Relaxed structures: R-3m Sb2Te2Se(0001) on Fm-3m CdF2(111)

3 cells of Sb2Te2Se(0001) on 4 of CdF2(111), with [1-100] along [10-1]; the film is strained by +4.6% and +4.6% in the plane and −5.5% along its normal. The learned potential PET-MAD placed the film on the substrate, for up to three pairs of terminations. DFT then relaxed up to 6 Å on each side of the interface, with the rest of the substrate held and the rest of the film rigid, and the same atoms of each slab alone.

The interface (24 Cd, 48 F, 18 Sb, 9 Se and 18 Te atoms), relaxed in r2SCAN+rVV10:
117
Lattice="7.6063 0 0 -3.8031 6.5872 0 0 0 60.48" pbc="T T F"
F 0.002 0.004 7.425
F 3.805 0.004 7.425
F -1.9 3.297 7.425
F 1.903 3.297 7.425
Cd 1.905 1.1 8.203
Cd 5.708 1.1 8.203
Cd 0.004 4.394 8.203
Cd 3.807 4.394 8.203
F 0.002 2.197 8.999
F 3.805 2.197 8.999
F -1.899 5.491 8.999
F 1.904 5.491 8.999
F 1.903 1.099 10.542
F 5.706 1.099 10.542
F 0.001 4.393 10.542
F 3.804 4.393 10.542
Cd 0.001 2.196 11.305
Cd 3.804 2.196 11.305
Cd -1.901 5.489 11.305
Cd 1.902 5.489 11.305
F 0 0 12.087
F 3.803 0 12.087
F -1.902 3.293 12.087
F 1.901 3.293 12.087
F 0 2.196 13.626
F 3.803 2.196 13.626
F -1.902 5.489 13.626
F 1.902 5.489 13.626
Cd 0 0 14.403
Cd 3.803 0 14.403
Cd -1.902 3.294 14.403
Cd 1.902 3.294 14.403
F 1.902 1.098 15.179
F 5.705 1.098 15.179
F 0 4.391 15.179
F 3.803 4.391 15.179
F 0 0 16.732
F 3.803 0 16.732
F -1.902 3.294 16.732
F 1.902 3.294 16.732
Cd 1.902 1.098 17.508
Cd 5.705 1.098 17.508
Cd 0 4.391 17.508
Cd 3.803 4.391 17.508
F 0 2.196 18.284
F 3.803 2.196 18.284
F -1.902 5.489 18.284
F 1.902 5.489 18.284
F 1.901 1.102 19.828
F 5.702 1.096 19.828
F 0 4.391 19.832
F 3.806 4.39 19.828
Cd 0.005 2.199 20.601
Cd 3.803 2.196 20.617
Cd -1.902 5.483 20.602
Cd 1.895 5.492 20.602
F 0 0 21.36
F 3.786 0.011 21.382
F 1.919 3.303 21.382
F 5.704 3.274 21.382
F 0.038 2.206 22.907
F -1.913 5.45 22.909
F 1.871 5.519 22.908
F 3.803 2.195 22.965
Cd 7.605 0 23.658
Cd -1.899 3.307 23.718
Cd 1.887 3.29 23.718
Cd 0.009 6.578 23.719
F 1.908 1.001 24.45
F 3.713 4.434 24.449
F 5.784 1.153 24.451
F -0.001 4.391 24.483
Te 1.337 2.416 27.031
Te -2.385 4.213 27.03
Te 1.032 6.538 27.03
Sb 3.798 2.194 28.576
Sb -0.005 4.389 28.652
Sb 3.798 6.585 28.914
Se 2.315 0.026 30.449
Se 6.415 1.992 30.449
Se 2.662 4.561 30.448
Sb 1.265 2.193 32.158
Sb 5.068 4.389 32.158
Sb 1.265 6.585 32.158
Te 3.797 2.193 33.805
Te -0.006 4.389 33.805
Te 3.797 6.585 33.805
Te 6.333 2.192 36.73
Te 2.53 4.387 36.73
Te -1.274 6.583 36.73
Sb 1.262 2.191 38.377
Sb 5.065 4.386 38.377
Sb 1.262 6.582 38.377
Se 3.797 2.193 40.061
Se -0.007 4.388 40.061
Se 3.797 6.584 40.061
Sb 6.336 2.193 41.746
Sb 2.533 4.389 41.746
Sb -1.27 6.585 41.746
Te 1.261 2.193 43.393
Te 5.065 4.389 43.393
Te 1.262 6.585 43.393
Te 3.797 2.192 46.317
Te -0.006 4.387 46.317
Te 3.797 6.583 46.317
Sb 6.333 2.191 47.964
Sb 2.53 4.386 47.964
Sb -1.274 6.582 47.964
Se 5.072 0 49.663
Se 1.269 2.195 49.663
Se -2.535 4.391 49.663
Sb 3.804 2.192 51.376
Sb 0.001 4.388 51.376
Sb 3.804 6.584 51.376
Te 6.338 2.191 53.009
Te 2.535 4.387 53.009
Te -1.269 6.583 53.009

The strained slab of R-3m Sb2Te2Se(0001) alone (18 Sb, 9 Se and 18 Te atoms), relaxed in r2SCAN+rVV10:
45
Lattice="7.6063 0 0 -3.8031 6.5872 0 0 0 40.32" pbc="T T F"
Te 1.26 2.187 7.204
Te 5.063 4.383 7.204
Te 1.26 6.579 7.204
Sb 3.796 2.189 8.851
Sb -0.007 4.384 8.851
Sb 3.796 6.58 8.851
Se 6.332 2.187 10.553
Se 2.529 4.383 10.553
Se -1.274 6.579 10.553
Sb 1.266 2.188 12.254
Sb 5.069 4.383 12.254
Sb 1.265 6.579 12.254
Te 3.797 2.187 13.902
Te -0.006 4.383 13.902
Te 3.797 6.579 13.902
Te 6.333 2.186 16.826
Te 2.53 4.381 16.826
Te -1.273 6.577 16.826
Sb 1.262 2.184 18.473
Sb 5.066 4.38 18.473
Sb 1.262 6.576 18.473
Se 3.797 2.187 20.157
Se -0.006 4.382 20.157
Se 3.797 6.578 20.157
Sb 6.336 2.188 21.842
Sb 2.533 4.383 21.842
Sb -1.27 6.579 21.842
Te 1.262 2.187 23.489
Te 5.065 4.383 23.489
Te 1.262 6.579 23.489
Te 3.798 2.186 26.414
Te -0.005 4.381 26.414
Te 3.798 6.577 26.414
Sb 6.333 2.184 28.061
Sb 2.53 4.38 28.061
Sb -1.273 6.576 28.061
Se 1.269 2.189 29.76
Se 5.072 4.385 29.76
Se 1.269 6.581 29.76
Sb 3.804 2.187 31.472
Sb 0.001 4.382 31.472
Sb 3.804 6.578 31.472
Te 6.338 2.185 33.106
Te 2.535 4.381 33.106
Te -1.268 6.577 33.106
